Relaxed structures from a DFT study of an O vacancy near the interface of amorphous SiO2 on amorphous InGaZnO4

They can include metastable forms and reference structures, such as a clean host or a free molecule. Learned potentials proposed many of the starting structures, and made any amorphous part.

A periodic cell (Ga20In20O149Si35Zn20, charge +2), relaxed in r2SCAN:
244
Lattice="11 0 0 0 11 0 0 0 26.3236" pbc="T T T"
Si 9.286 10.06 0.088
O 4.72 10.264 0.087
O 7.592 9.951 0.192
O 9.759 0.517 0.452
O 6.724 1.885 0.503
Zn 0.443 5.786 0.54
O 1.535 7.473 0.522
Zn 8.841 2.109 0.621
O 4.62 3.714 0.618
Ga 6.255 0.141 0.736
O 2.127 2.497 0.735
O 2.063 10.396 0.834
In 5.378 5.773 0.897
O 9.54 6.01 0.99
O 9.989 9.011 1.14
O 6.611 7.444 1.152
In 8.604 7.556 1.875
Ga 0.898 8.744 1.87
Zn 3.004 3.873 1.967
O 9.072 3.289 2.126
In 1.888 1.009 2.188
O 1.098 4.77 2.173
O 6.01 10.809 2.504
O 4.295 5.441 2.686
Zn 4.578 9.408 2.666
Ga 10.707 3.667 2.818
O 2.676 8.473 2.843
O 10.951 7.516 3.085
O 5.984 2.909 3.196
O 0.685 10.248 3.186
O 0.475 2.074 3.325
O 3.154 2.528 3.425
Zn 7.84 2.586 3.376
O 3.478 10.948 3.351
O 8.139 8.573 3.633
Zn 3.667 7.021 3.731
Ga 5.558 4.582 3.798
Zn 0.85 5.965 3.829
Zn 7.438 10.346 3.788
O 7.015 5.715 3.902
In 5.01 1.255 4.007
O 8.531 0.938 4.12
O 5.102 8.29 4.248
Ga 2.231 9.845 4.155
O 10.349 4.641 4.42
In 10.603 0.651 4.587
Zn 6.834 7.499 4.812
In 9.956 8.263 4.752
O 2.402 6.217 4.978
Ga 2.475 2.198 5.124
In 8.416 5.023 5.335
O 6.24 10.972 5.259
O 1.652 0.554 5.445
O 4.785 4.646 5.469
O 7.32 3.255 5.593
O 2.649 9.094 5.747
O 9.982 10.029 5.747
O 4.138 1.82 5.92
O 8.643 7.018 5.883
Zn 5.059 9.451 5.906
O 1.782 3.624 6.07
In 7.935 1.266 6.228
O 10.119 1.927 6.229
Zn 10.85 3.724 6.168
O 0.227 7.275 6.164
Ga 3.112 4.932 6.257
Ga 1.99 7.557 6.502
Ga 5.678 3.603 6.767
O 6.223 8.046 6.833
O 9.518 4.841 7.258
In 2.062 10.57 7.308
O 3.187 6.437 7.419
O 6.157 1.905 7.52
Ga 9.99 6.741 7.454
O 4.281 10.228 7.562
Ga 4.527 1.064 7.676
O 6.596 4.996 7.689
Zn 9.897 10.003 7.66
O 3.932 3.941 7.788
Zn 5.302 6.571 7.817
O 7.872 10.703 7.794
Ga 7.446 8.839 7.952
Zn 10.529 1.785 8.222
O 8.633 2.243 8.347
O 9.199 8.249 8.308
O 1.749 8.689 8.274
O 0.308 0.021 8.445
O 2.815 1.312 8.468
Ga 8.029 4.031 8.503
Ga 2.58 3.124 8.699
O 0.426 6.266 8.725
O 0.736 3.304 8.858
Ga 7.096 1.178 9.094
O 4.515 7.619 9.348
In 2.343 6.999 9.427
Ga 10.879 4.776 9.585
O 5.193 0.718 9.668
O 6.839 8.867 9.705
In 4.807 9.659 9.674
O 6.849 3.132 9.817
O 9.031 4.901 9.843
Zn 0.993 9.617 9.946
O 3.374 3.192 10.487
Zn 5.273 3.854 10.649
O 7.822 0.465 10.668
O 2.924 10.151 10.78
O 3.433 5.889 10.886
In 8.483 9.408 10.877
In 3.262 1.16 10.995
Ga 4.95 6.929 11.039
O 10.452 10.14 11
O 6.236 5.656 11.056
Ga 8.066 5.682 11.245
O 1.413 7.994 11.153
O 0.543 5.008 11.337
O 9.977 2.246 11.475
In 7.927 2.37 11.476
Zn 2.424 4.492 11.68
O 8.967 7.206 11.692
Ga 10.793 0.679 11.948
O 4.815 8.53 11.992
O 1.429 1.505 12.184
O 5.987 2.71 12.296
Zn 10.334 3.88 12.385
O 8.311 4.262 12.434
In 0.148 6.958 12.433
In 2.717 8.86 12.704
O 7.594 9.387 12.78
O 3.83 1.457 13.084
Ga 5.727 9.429 13.415
O 6.082 0.309 13.538
Si 5.357 1.778 13.504
O 10.015 0.041 13.579
O 2.722 4.299 13.591
O 2.205 6.887 13.58
Zn 8.296 7.706 13.625
Zn 8.033 0.062 13.684
O 10.345 5.488 13.723
O 10.179 8.282 13.798
O 1.293 9.885 13.801
O 8.33 1.995 14.048
In 2.119 2.236 14.03
In 7.084 3.962 14.157
O 4.716 6.163 14.172
Si 3.11 5.749 14.307
Si 10.782 9.719 14.26
O 7.304 5.989 14.416
O 4.017 9.496 14.354
O 10.888 3.093 14.476
O 6.417 8.277 14.692
O 5.583 2.729 14.786
Si 6 6.763 15.028
Si 9.482 2.372 15.099
Si 10.369 4.656 15.054
O 8.958 3.911 15.556
O 10.307 9.852 15.819
O 2.909 5.577 15.89
O 2.107 2.101 15.998
Si 3.992 9.76 15.976
O 9.858 1.397 16.28
O 0.11 5.333 16.25
O 5.325 10.63 16.268
O 2.687 10.57 16.462
O 7.871 10.803 16.495
O 5.919 6.579 16.63
O 4.094 8.396 16.837
Si 9.48 10.865 16.753
Si 6.46 0.2 17.249
Si 2.405 1.024 17.15
O 4.383 3.801 17.218
Si 3.311 4.995 17.345
O 6.25 1.801 17.409
Si 4.954 7.34 17.722
Si 0.441 5.273 17.836
O 3.714 1.419 18.029
Si 4.912 2.503 18.032
O 1.89 4.573 18.014
O 1.156 0.943 18.165
O 3.974 6.168 18.246
O 0.447 6.816 18.314
O 9.886 10.642 18.279
O 10.305 4.416 18.579
O 6.433 10.548 18.72
O 5.769 8.041 18.944
Si 10.89 0.631 19.106
O 9.98 1.934 19.397
O 5.298 2.951 19.533
O 2.467 8.051 19.541
Si 1.05 7.295 19.733
Si 5.816 9.481 19.761
Si 10.19 3.451 19.88
O 4.274 9.802 20.149
O 3.069 3.937 20.522
O 0.079 8.335 20.497
O 0.371 10.958 20.472
O 1.283 5.971 20.618
O 0.567 3.469 20.709
Si 4.645 3.738 20.771
O 8.961 3.974 20.798
Si 3.276 8.708 20.788
O 5.278 5.224 20.901
Si 1.701 4.508 21.141
O 6.605 9.568 21.165
Si 0.601 9.628 21.347
O 4.064 7.546 21.603
O 2.172 9.434 21.716
O 4.866 2.913 22.134
Si 5 6.312 22.063
Si 8.722 3.847 22.392
O 6.456 6.867 22.441
O 7.451 2.913 22.677
O 1.832 4.649 22.738
O 10.803 9.744 22.721
Si 6.683 10.218 22.68
O 5.999 0.687 22.774
O 8.896 7.922 22.855
O 8.273 10.476 22.941
O 10.104 3.324 23.04
Si 6.017 2.267 23.059
O 8.469 5.301 23.128
O 4.305 5.523 23.321
Si 7.818 6.804 23.265
Si 9.385 9.395 23.369
O 6.054 9.259 23.799
Si 2.863 5.022 23.91
O 5.668 2.635 24.604
Si 10.547 3.378 24.602
O 2.315 6.319 24.73
O 0.722 2.296 24.831
O 2.949 3.672 24.818
O 7.551 6.897 24.87
O 9.608 9.425 24.96
O 2.804 9.063 25.08
O 2.969 0.89 25.156
O 10.886 4.875 25.176
Si 2.225 2.339 25.442
O 9.114 3.12 25.357
In 6.16 8.426 25.635
In 8.68 5.212 25.651
Si 2.726 7.549 25.704
Si 3.12 10.441 25.912
Si 5.904 3.143 26.122
O 6.809 4.51 26.227
O 4.28 7.25 26.172

A periodic cell (Ga20In20O149Si35Zn20, charge +2), relaxed in HSE06:
244
Lattice="11 0 0 0 11 0 0 0 26.3236" pbc="T T T"
O 4.725 10.294 0.037
Si 9.277 10.052 0.06
O 7.586 9.951 0.183
O 9.754 0.512 0.377
O 6.717 1.891 0.497
Zn 0.425 5.812 0.539
O 1.541 7.491 0.524
Zn 8.852 2.107 0.553
O 4.624 3.727 0.606
Ga 6.246 0.144 0.718
O 2.134 2.488 0.725
O 2.095 10.412 0.833
In 5.368 5.78 0.891
O 9.521 6.038 0.985
O 6.619 7.434 1.11
O 9.981 9.026 1.131
In 8.59 7.59 1.845
Ga 0.91 8.751 1.88
Zn 3.005 3.865 1.96
O 9.096 3.264 2.082
In 1.9 1.009 2.185
O 1.085 4.768 2.162
O 6.001 10.812 2.486
O 4.312 5.443 2.685
Zn 4.573 9.421 2.695
Ga 10.711 3.652 2.804
O 2.683 8.484 2.853
O 10.968 7.531 3.089
O 5.985 2.901 3.229
O 0.699 10.261 3.165
O 0.472 2.06 3.309
Zn 7.838 2.561 3.294
O 3.146 2.522 3.419
O 3.475 10.957 3.373
O 8.139 8.577 3.611
Zn 3.665 7.023 3.739
Ga 5.552 4.576 3.813
Zn 0.843 5.956 3.821
Zn 7.438 10.358 3.774
O 7.006 5.699 3.911
In 5.002 1.256 4.017
O 8.527 0.954 4.117
Ga 2.221 9.855 4.161
O 5.103 8.291 4.261
O 10.333 4.623 4.402
In 10.597 0.656 4.578
In 9.947 8.249 4.738
Zn 6.84 7.494 4.796
O 2.395 6.217 4.981
Ga 2.466 2.191 5.118
O 6.243 10.988 5.245
In 8.42 5.018 5.317
O 1.633 0.555 5.445
O 4.772 4.637 5.478
O 7.311 3.285 5.641
O 9.984 10.02 5.699
O 8.642 7.006 5.849
O 2.61 9.098 5.752
O 4.115 1.797 5.91
Zn 5.085 9.465 5.914
O 1.771 3.629 6.034
In 7.922 1.298 6.214
O 10.104 1.923 6.219
Zn 10.841 3.72 6.157
O 0.217 7.278 6.163
Ga 3.099 4.927 6.263
Ga 1.98 7.552 6.496
Ga 5.676 3.627 6.79
O 6.234 8.062 6.844
O 9.507 4.855 7.25
In 2.051 10.569 7.306
O 3.172 6.438 7.421
Ga 9.984 6.742 7.445
O 6.132 1.916 7.517
Zn 9.888 10.006 7.61
O 4.268 10.235 7.554
Ga 4.507 1.07 7.669
O 6.569 5.007 7.732
O 3.9 3.927 7.782
Zn 5.296 6.6 7.822
O 7.869 10.723 7.764
Ga 7.449 8.865 7.959
Zn 10.518 1.783 8.216
O 8.622 2.259 8.334
O 9.192 8.255 8.27
O 1.749 8.697 8.288
O 0.293 0.012 8.422
O 2.802 1.306 8.462
Ga 8.024 4.043 8.498
Ga 2.572 3.11 8.72
O 0.416 6.273 8.729
O 0.73 3.313 8.856
Ga 7.083 1.193 9.075
In 2.329 7.013 9.426
O 4.512 7.64 9.356
Ga 10.874 4.785 9.587
O 5.183 0.715 9.658
O 6.843 8.906 9.707
In 4.794 9.672 9.657
O 6.853 3.13 9.816
O 9.025 4.898 9.847
Zn 0.977 9.617 9.954
O 3.367 3.176 10.501
O 7.82 0.488 10.639
Zn 5.283 3.842 10.665
O 2.936 10.156 10.796
O 3.421 5.896 10.857
In 8.461 9.459 10.896
In 3.263 1.153 11.024
Ga 4.938 6.93 11.037
O 10.438 10.155 11.008
O 6.227 5.662 11.064
O 1.404 7.991 11.173
O 0.533 5.007 11.34
Ga 8.057 5.676 11.253
O 9.977 2.226 11.531
In 7.939 2.374 11.456
Zn 2.423 4.512 11.682
O 8.958 7.192 11.713
Ga 10.8 0.665 11.996
O 4.804 8.511 12.015
O 1.439 1.482 12.23
O 6.013 2.682 12.29
Zn 10.331 3.879 12.402
O 8.307 4.251 12.435
In 0.131 6.955 12.437
In 2.717 8.84 12.72
O 7.597 9.405 12.79
O 3.849 1.47 13.089
Ga 5.729 9.418 13.419
Si 5.38 1.772 13.503
O 10.018 0.007 13.607
O 6.085 0.301 13.558
O 2.737 4.295 13.593
O 2.222 6.871 13.578
Zn 8.293 7.71 13.631
O 10.362 5.468 13.735
Zn 8.033 0.061 13.754
O 10.181 8.258 13.823
O 1.291 9.843 13.82
In 2.152 2.243 14.047
O 8.359 1.992 14.095
In 7.124 3.938 14.177
O 4.723 6.15 14.196
Si 3.121 5.741 14.316
Si 10.785 9.69 14.287
O 7.307 5.953 14.431
O 4.03 9.49 14.365
O 10.907 3.094 14.522
O 6.437 8.245 14.67
O 5.61 2.728 14.775
Si 6.015 6.739 15.035
Si 9.508 2.373 15.142
Si 10.384 4.654 15.075
O 8.98 3.909 15.59
O 10.304 9.829 15.843
O 2.909 5.565 15.894
O 2.114 2.056 16.001
Si 4.013 9.746 15.984
O 9.882 1.38 16.305
O 0.114 5.356 16.262
O 5.344 10.615 16.28
O 2.709 10.543 16.481
O 7.882 10.811 16.511
O 5.952 6.578 16.638
O 4.124 8.381 16.836
Si 9.49 10.853 16.774
Si 2.415 0.994 17.161
O 4.367 3.789 17.226
Si 6.467 0.199 17.262
O 6.243 1.797 17.421
Si 3.315 4.999 17.35
Si 4.984 7.333 17.723
Si 0.439 5.289 17.846
O 3.716 1.406 18.038
Si 4.903 2.497 18.04
O 1.893 4.603 18.026
O 1.171 0.903 18.177
O 3.999 6.164 18.238
O 0.425 6.826 18.333
O 9.892 10.628 18.299
O 10.313 4.413 18.575
O 6.442 10.546 18.729
O 5.791 8.039 18.944
Si 10.902 0.617 19.115
O 10.005 1.93 19.384
O 5.282 2.951 19.537
O 2.457 8.045 19.547
Si 1.04 7.297 19.747
Si 5.823 9.476 19.762
Si 10.197 3.445 19.87
O 4.278 9.785 20.139
O 0.081 8.338 20.514
O 0.368 10.959 20.492
O 3.061 3.933 20.552
O 1.275 5.97 20.621
O 0.563 3.474 20.71
Si 4.638 3.733 20.78
O 8.956 3.952 20.774
Si 3.275 8.704 20.783
O 5.267 5.218 20.902
Si 1.692 4.512 21.152
O 6.604 9.579 21.165
Si 0.608 9.629 21.36
O 4.056 7.542 21.597
O 2.181 9.44 21.712
O 4.879 2.902 22.133
Si 4.988 6.31 22.057
Si 8.722 3.847 22.367
O 6.441 6.867 22.433
O 7.463 2.905 22.664
O 1.813 4.669 22.746
O 10.814 9.731 22.736
Si 6.697 10.223 22.677
O 6.016 0.688 22.794
O 8.888 7.919 22.821
O 8.288 10.473 22.923
O 10.108 3.346 23.019
Si 6.032 2.269 23.059
O 8.46 5.304 23.075
Si 7.815 6.798 23.232
O 4.288 5.526 23.311
Si 9.385 9.379 23.354
O 6.079 9.259 23.792
Si 2.852 5.032 23.912
O 5.688 2.656 24.599
Si 10.539 3.418 24.58
O 2.319 6.327 24.74
O 0.705 2.336 24.835
O 2.939 3.68 24.813
O 7.557 6.886 24.837
O 9.58 9.381 24.947
O 2.939 0.897 25.128
O 2.8 9.073 25.075
O 10.861 4.911 25.163
O 9.102 3.163 25.323
Si 2.212 2.347 25.433
In 6.17 8.421 25.613
In 8.669 5.234 25.654
Si 2.728 7.564 25.704
Si 3.123 10.457 25.892
Si 5.909 3.156 26.118
O 6.809 4.522 26.241
O 4.281 7.262 26.169

A periodic cell (Ga20In20O149Si35Zn20, charge +1, net moment 1 μB), relaxed in HSE06:
244
Lattice="11 0 0 0 11 0 0 0 26.3236" pbc="T T T"
O 4.75 10.328 0.027
Si 9.312 10.096 0.102
O 7.622 9.985 0.181
O 9.758 0.565 0.425
O 6.713 1.917 0.402
O 1.556 7.504 0.519
Zn 8.839 2.166 0.575
O 4.645 3.78 0.562
Zn 0.441 5.818 0.581
Ga 6.269 0.178 0.705
O 2.159 2.515 0.715
O 2.122 10.459 0.806
In 5.395 5.819 0.912
O 9.537 6.054 1.005
O 6.663 7.465 1.112
O 9.996 9.059 1.174
In 8.628 7.61 1.882
Ga 0.921 8.74 1.904
Zn 3.002 3.886 1.959
In 1.89 1.022 2.181
O 9.06 3.225 2.175
O 1.056 4.748 2.192
O 6.038 10.812 2.468
O 4.315 5.432 2.671
Zn 4.594 9.416 2.684
O 2.7 8.483 2.835
Ga 10.692 3.624 2.857
O 10.974 7.503 3.097
O 0.733 10.277 3.119
O 6.001 2.864 3.191
O 0.462 2.035 3.336
O 3.495 10.958 3.332
O 3.138 2.551 3.427
Zn 7.859 2.498 3.456
Zn 3.658 7.016 3.736
O 8.172 8.569 3.662
Ga 5.543 4.531 3.788
Zn 7.399 10.318 3.829
O 7.005 5.636 3.927
Zn 0.81 5.919 3.886
In 5.015 1.232 3.987
Ga 2.231 9.868 4.146
O 8.555 0.846 4.235
O 5.131 8.25 4.223
O 10.346 4.547 4.487
In 10.634 0.621 4.638
Zn 6.836 7.429 4.821
In 9.966 8.177 4.787
O 2.416 6.169 4.956
Ga 2.529 2.224 5.145
O 6.155 10.932 5.245
O 1.734 0.573 5.392
In 8.402 4.963 5.36
O 4.75 4.59 5.453
O 7.298 3.178 5.601
O 2.627 9.039 5.702
O 10.562 9.851 5.735
O 8.605 6.971 5.838
O 4.231 1.911 5.895
Zn 5.045 9.368 5.916
O 0.216 7.031 6.133
O 1.837 3.585 6.22
In 7.917 1.241 6.34
O 10.11 1.857 6.303
Zn 10.849 3.657 6.288
Ga 3.134 4.965 6.28
Ga 1.938 7.531 6.5
Ga 5.632 3.507 6.71
O 6.191 7.963 6.878
In 1.956 10.494 7.237
O 9.433 4.791 7.28
O 3.157 6.428 7.423
O 8.126 10.48 7.437
Ga 10.017 6.626 7.503
O 4.234 10.161 7.537
Ga 4.465 0.984 7.613
O 6.1 1.829 7.582
Zn 9.995 9.834 7.592
O 6.513 4.908 7.684
O 3.951 3.905 7.912
Ga 7.501 8.787 7.865
Zn 5.357 6.605 8.067
O 2.717 1.259 8.187
O 1.623 8.611 8.184
Zn 10.359 1.665 8.322
O 9.206 8.113 8.271
O 8.467 2.222 8.407
Ga 2.399 3.015 8.521
O 0.286 10.961 8.466
Ga 7.941 4.033 8.561
O 0.568 3.237 8.793
O 0.391 6.134 8.782
Ga 6.785 1.475 9.348
In 2.284 6.976 9.401
O 4.367 7.625 9.496
O 6.822 9.082 9.57
In 4.737 9.62 9.641
O 5.01 0.706 9.666
Ga 10.778 4.67 9.67
Zn 4.873 4.154 9.826
O 6.632 3.275 9.914
O 8.944 4.842 9.913
Zn 0.92 9.64 9.984
O 3.149 3.022 10.299
O 6.243 5.972 10.522
O 3.431 5.591 10.599
O 7.646 0.697 10.772
In 8.326 9.705 10.815
O 2.87 10.102 10.753
O 10.299 10.297 10.898
In 3.195 1.105 11.015
O 1.377 7.986 11.109
Ga 7.922 5.769 11.2
Ga 4.782 6.734 11.286
O 0.478 4.944 11.383
O 9.78 2.428 11.47
Zn 2.345 4.28 11.542
O 9.003 7.194 11.629
In 7.748 2.594 11.754
Ga 10.616 0.835 11.893
O 1.312 1.518 12.03
O 4.76 8.451 12.086
O 5.748 2.46 12.35
In 0.138 6.878 12.36
Zn 10.46 3.825 12.633
O 7.686 4.547 12.574
In 2.709 8.879 12.709
O 7.549 9.469 12.753
O 3.644 1.1 13.094
O 4.606 5.699 13.1
O 2.201 6.825 13.401
Zn 8.522 7.904 13.387
O 2.489 4.159 13.48
Ga 5.778 9.217 13.494
O 9.963 10.982 13.476
Si 5.148 1.525 13.561
O 5.979 0.129 13.693
O 10.099 5.526 13.723
O 10.372 8.305 13.749
Zn 7.955 0.169 13.774
In 5.986 4.193 13.802
O 1.381 10.006 13.806
Si 3.156 5.608 13.908
In 1.941 2.067 14.001
O 8.276 2.06 14.035
O 10.887 2.728 14.167
Si 10.848 9.791 14.204
O 6.892 7.744 14.481
O 4.18 9.171 14.535
O 5.149 2.56 14.773
Si 9.515 2.479 15.002
Si 9.704 5.364 15.258
O 6.613 5.193 15.458
O 3.501 5.655 15.49
O 9.137 3.933 15.663
Si 7.034 6.671 15.665
O 10.363 9.919 15.761
O 2.13 1.958 15.967
Si 4.134 9.679 16.091
O 9.828 1.463 16.206
O 10.86 5.859 16.228
O 5.43 10.612 16.294
O 2.807 10.475 16.511
O 7.929 10.781 16.512
Si 9.543 10.951 16.694
Si 3.572 5.129 17.025
Si 2.504 0.957 17.14
O 4.361 3.745 17.087
O 6.709 7.269 17.102
O 4.333 8.44 17.094
Si 6.541 0.21 17.277
O 6.324 1.806 17.419
O 2.036 5.022 17.549
Si 0.531 5.59 17.682
Si 5.297 7.467 17.926
O 3.809 1.404 18.007
Si 4.961 2.534 17.954
O 4.447 6.105 17.99
O 1.306 0.864 18.214
O 9.957 10.732 18.226
O 0.549 7.061 18.338
O 10.588 4.579 18.513
O 6.488 10.542 18.747
Si 10.963 0.698 19.062
O 10.138 2.076 19.245
O 5.796 8.076 19.338
O 5.347 3.11 19.42
O 2.606 8.13 19.636
Si 10.355 3.576 19.764
Si 1.159 7.419 19.777
Si 5.897 9.61 19.918
O 4.368 9.956 20.328
O 3.122 4.032 20.433
O 0.311 0.064 20.494
O 1.345 6.042 20.579
O 0.186 8.431 20.564
O 0.661 3.535 20.696
Si 4.701 3.862 20.678
O 9.106 4.077 20.678
O 5.266 5.37 20.879
Si 3.349 8.845 20.893
Si 1.781 4.591 21.107
O 6.749 9.785 21.262
Si 0.639 9.765 21.379
O 2.213 9.618 21.741
O 4.064 7.671 21.76
O 4.958 3.01 22.022
Si 5.026 6.415 22.088
Si 8.819 3.974 22.267
O 6.487 6.975 22.432
O 7.53 3.057 22.538
O 1.934 4.736 22.697
O 8.913 8.066 22.835
O 10.851 9.857 22.76
Si 6.774 10.382 22.786
O 6.087 0.842 22.868
Si 6.106 2.439 22.997
O 10.151 3.436 23.001
O 8.558 5.435 22.962
O 8.352 10.628 23.098
Si 7.878 6.895 23.205
O 4.381 5.576 23.342
Si 9.445 9.494 23.418
O 6.115 9.384 23.845
Si 2.931 5.073 23.905
O 5.768 2.892 24.516
Si 10.559 3.47 24.57
O 2.374 6.356 24.736
O 0.727 2.385 24.822
O 2.968 3.708 24.788
O 7.609 6.925 24.813
O 9.684 9.423 25.002
O 2.969 0.936 25.105
O 2.828 9.1 25.072
O 10.883 4.959 25.166
O 9.128 3.205 25.323
Si 2.237 2.382 25.42
In 6.209 8.457 25.624
In 8.701 5.287 25.653
Si 2.756 7.595 25.71
Si 3.15 10.495 25.879
Si 5.943 3.232 26.084
O 4.31 7.306 26.189
O 6.867 4.572 26.304

A periodic cell (Ga20In20O149Si35Zn20), relaxed in HSE06:
244
Lattice="11 0 0 0 11 0 0 0 26.3236" pbc="T T T"
Si 9.316 10.091 0.092
O 7.627 9.976 0.186
O 9.76 0.562 0.408
O 6.717 1.907 0.401
O 1.558 7.504 0.521
Zn 8.841 2.163 0.578
O 4.651 3.769 0.552
Zn 0.437 5.812 0.58
Ga 6.273 0.167 0.713
O 2.169 2.517 0.714
O 2.166 10.475 0.811
In 5.392 5.806 0.91
O 9.531 6.056 0.986
O 6.656 7.455 1.096
O 10.004 9.053 1.16
In 8.622 7.612 1.861
Ga 0.92 8.719 1.925
Zn 2.987 3.882 1.975
In 1.9 1.018 2.192
O 9.038 3.226 2.174
O 1.036 4.737 2.187
O 6.026 10.783 2.47
O 4.302 5.413 2.666
Zn 4.592 9.394 2.737
Ga 10.674 3.611 2.858
O 2.703 8.47 2.852
O 10.962 7.489 3.099
O 0.74 10.264 3.111
O 5.973 2.833 3.191
O 0.428 2.009 3.305
O 3.106 2.539 3.44
O 3.494 10.942 3.362
Zn 7.841 2.505 3.466
O 8.158 8.565 3.632
Ga 5.524 4.503 3.794
Zn 3.642 6.992 3.757
Zn 7.397 10.309 3.842
O 6.991 5.599 3.908
Zn 0.79 5.902 3.895
In 5.02 1.2 4.02
O 8.54 0.847 4.236
Ga 2.216 9.862 4.171
O 5.122 8.213 4.269
O 10.336 4.53 4.49
In 10.622 0.618 4.642
Zn 6.825 7.399 4.812
In 9.93 8.157 4.785
O 2.396 6.138 4.949
Ga 2.535 2.203 5.172
O 6.152 10.886 5.263
O 1.719 0.557 5.397
In 8.386 4.957 5.376
O 4.735 4.574 5.459
O 7.285 3.169 5.588
O 2.602 9.012 5.719
O 10.544 9.837 5.708
O 8.542 6.97 5.8
O 4.232 1.879 5.902
Zn 5.053 9.312 5.983
O 0.163 7.012 6.131
O 10.1 1.862 6.302
O 1.841 3.558 6.258
Zn 10.847 3.66 6.31
Ga 3.126 4.972 6.301
In 7.919 1.255 6.353
Ga 1.873 7.523 6.527
Ga 5.63 3.523 6.738
O 6.206 7.954 6.979
O 9.436 4.796 7.275
In 1.977 10.481 7.26
O 8.171 10.507 7.434
O 2.971 6.375 7.461
Ga 4.478 0.977 7.642
O 6.11 1.835 7.593
Ga 10.028 6.609 7.556
Zn 10.035 9.819 7.587
O 4.229 10.154 7.563
O 6.575 4.907 7.672
O 3.969 3.882 7.908
Ga 7.521 8.846 7.882
O 2.719 1.26 8.172
O 1.568 8.617 8.198
Zn 10.351 1.657 8.333
O 9.21 8.117 8.252
O 8.469 2.231 8.432
Zn 5.693 6.627 8.395
Ga 2.373 3.013 8.481
O 0.295 10.975 8.454
Ga 7.953 4.029 8.59
O 0.546 3.245 8.786
O 0.359 6.136 8.835
Ga 6.782 1.495 9.385
In 2.279 6.973 9.419
O 4.34 7.639 9.517
O 6.841 9.135 9.587
O 5.009 0.72 9.671
Ga 10.774 4.657 9.724
In 4.746 9.623 9.697
Zn 4.802 4.08 9.829
O 6.601 3.306 9.922
O 8.939 4.878 9.918
Zn 0.909 9.646 10.016
O 3.101 3.008 10.274
O 6.295 6.136 10.414
O 3.471 5.551 10.58
O 7.66 0.735 10.802
O 2.872 10.111 10.765
In 8.342 9.721 10.872
O 10.301 10.375 10.878
In 3.167 1.112 11.035
O 1.382 7.994 11.121
Ga 7.935 5.84 11.198
Ga 4.782 6.722 11.309
O 0.49 4.964 11.41
O 9.774 2.529 11.489
Zn 2.338 4.273 11.544
O 9.003 7.277 11.609
In 7.736 2.638 11.801
Ga 10.592 0.916 11.89
O 1.3 1.564 12.023
O 4.787 8.453 12.093
O 5.733 2.473 12.369
In 0.144 6.9 12.406
O 7.603 4.618 12.54
Zn 10.431 3.92 12.718
In 2.735 8.901 12.739
O 7.579 9.496 12.789
O 3.627 1.113 13.096
O 4.592 5.701 13.057
O 2.207 6.844 13.394
Zn 8.543 7.909 13.433
O 9.961 0.038 13.457
O 2.49 4.165 13.476
Si 5.138 1.514 13.569
Ga 5.824 9.149 13.551
O 5.96 0.114 13.684
O 10.037 5.606 13.725
O 10.393 8.373 13.741
Zn 7.934 0.198 13.804
O 1.396 10.071 13.789
In 5.973 4.203 13.874
Si 3.156 5.618 13.893
In 1.918 2.079 14.01
O 8.264 2.096 14.026
O 10.877 2.747 14.184
Si 10.86 9.861 14.185
O 6.916 7.737 14.486
O 4.171 9.165 14.533
O 5.137 2.533 14.793
Si 9.488 2.562 15.014
Si 9.493 5.549 15.28
O 6.4 5.278 15.487
O 3.486 5.66 15.469
O 9.066 4.01 15.6
Si 7.266 6.59 15.641
O 10.388 10.009 15.745
O 2.115 1.87 15.965
Si 4.156 9.648 16.097
O 9.779 1.542 16.228
O 10.804 5.858 16.193
O 5.411 10.643 16.271
O 7.92 10.814 16.461
O 2.814 10.395 16.569
Si 9.53 0.013 16.673
Si 3.587 5.155 17.007
O 4.29 3.722 17.089
O 6.866 7.232 17.088
O 4.457 8.411 17.063
Si 6.534 0.223 17.247
Si 2.502 0.895 17.151
O 6.309 1.815 17.412
O 2.043 5.101 17.531
Si 0.504 5.607 17.614
Si 4.932 2.525 17.937
Si 5.444 7.416 17.855
O 3.802 1.372 18.01
O 4.526 6.089 17.951
O 1.304 0.821 18.232
O 9.92 10.761 18.209
O 0.494 7.062 18.324
O 10.611 4.571 18.488
O 6.51 10.533 18.709
Si 10.945 0.692 19.059
O 10.143 2.081 19.249
O 5.872 8.042 19.3
O 5.327 3.095 19.407
O 2.585 8.115 19.586
Si 10.368 3.588 19.742
Si 1.136 7.41 19.743
Si 5.925 9.575 19.864
O 4.387 9.914 20.257
O 3.125 4.048 20.443
O 0.27 0.054 20.498
O 1.336 6.051 20.576
O 0.178 8.425 20.551
O 0.664 3.539 20.692
Si 4.703 3.853 20.666
O 9.119 4.09 20.666
Si 3.351 8.826 20.826
O 5.292 5.351 20.871
Si 1.775 4.604 21.099
O 6.751 9.776 21.229
Si 0.644 9.753 21.36
O 4.061 7.655 21.708
O 2.229 9.619 21.682
O 4.962 3 22.013
Si 5.027 6.41 22.06
Si 8.826 3.974 22.25
O 6.484 6.975 22.422
O 7.538 3.054 22.521
O 1.92 4.745 22.694
Si 6.794 10.371 22.749
O 6.107 0.833 22.846
O 8.921 8.054 22.824
O 10.884 9.824 22.763
Si 6.116 2.429 22.98
O 10.151 3.434 22.997
O 8.553 5.429 22.96
O 8.377 10.619 23.048
Si 7.875 6.894 23.193
O 4.372 5.584 23.32
Si 9.46 9.483 23.398
O 6.152 9.376 23.822
Si 2.925 5.083 23.893
O 5.781 2.873 24.505
Si 10.564 3.469 24.565
O 2.372 6.365 24.73
O 0.735 2.39 24.82
O 2.969 3.72 24.782
O 7.606 6.924 24.802
O 9.675 9.424 24.987
O 2.98 0.946 25.094
O 2.829 9.105 25.072
O 10.885 4.96 25.158
O 9.137 3.2 25.322
Si 2.246 2.39 25.419
In 8.698 5.284 25.634
In 6.204 8.46 25.611
Si 2.755 7.599 25.71
Si 3.17 10.505 25.869
Si 5.949 3.221 26.074
O 4.309 7.303 26.186
O 6.869 4.564 26.29
O 4.777 10.331 26.303
